Relaxed surfaces of HfTi6S14 (R-3)

Miller indices refer to the conventional cell with roughly a = 9.0 Å, c = 18.3 Å. A slab's termination, or an adsorbate's site, needn't be the most stable one. Unless it was free, the lattice is the bulk crystal's, which may come from another functional.

A (0001) slab (2 Hf, 28 S and 12 Ti atoms), relaxed in r2SCAN+rVV10:
42
Lattice="9.113 0 0 -4.5565 7.8921 0 0 0 24.1767" pbc="T T F"
S 3.896 0.752 7.509
S 0.67 1.957 7.476
S 6.514 2.998 7.509
S 3.26 4.142 7.509
S 0 5.261 7.521
S -3.197 6.333 7.476
S 2.526 7.494 7.476
Hf 0 0 8.902
Ti 5.84 1.142 8.89
Ti 2.626 2.264 8.89
Ti -0.648 3.406 8.928
Ti 5.204 4.486 8.89
Ti 1.931 5.628 8.928
Ti -1.283 6.75 8.928
S 2.026 0.397 10.335
S 7.756 1.556 10.335
S 4.557 2.631 10.295
S 1.297 3.75 10.304
S -1.958 4.894 10.304
S 3.888 5.938 10.335
S 0.661 7.141 10.304
S 1.357 3.705 13.842
S -2.026 4.864 13.842
S 0.669 7.215 13.842
S 1.958 0.368 13.872
S 7.816 1.512 13.872
S 4.557 2.631 13.882
S 3.896 6.013 13.872
Ti 0.648 1.856 15.249
Ti -3.273 6.403 15.249
Ti 2.626 7.525 15.249
Ti 3.909 0.775 15.287
Ti 6.487 2.998 15.287
Ti 3.273 4.119 15.287
Hf 0 5.261 15.275
S 0 0 16.656
S 5.853 1.119 16.668
S 2.599 2.264 16.668
S -0.67 3.304 16.7
S 5.217 4.509 16.668
S 2.03 5.659 16.7
S -1.36 6.821 16.7
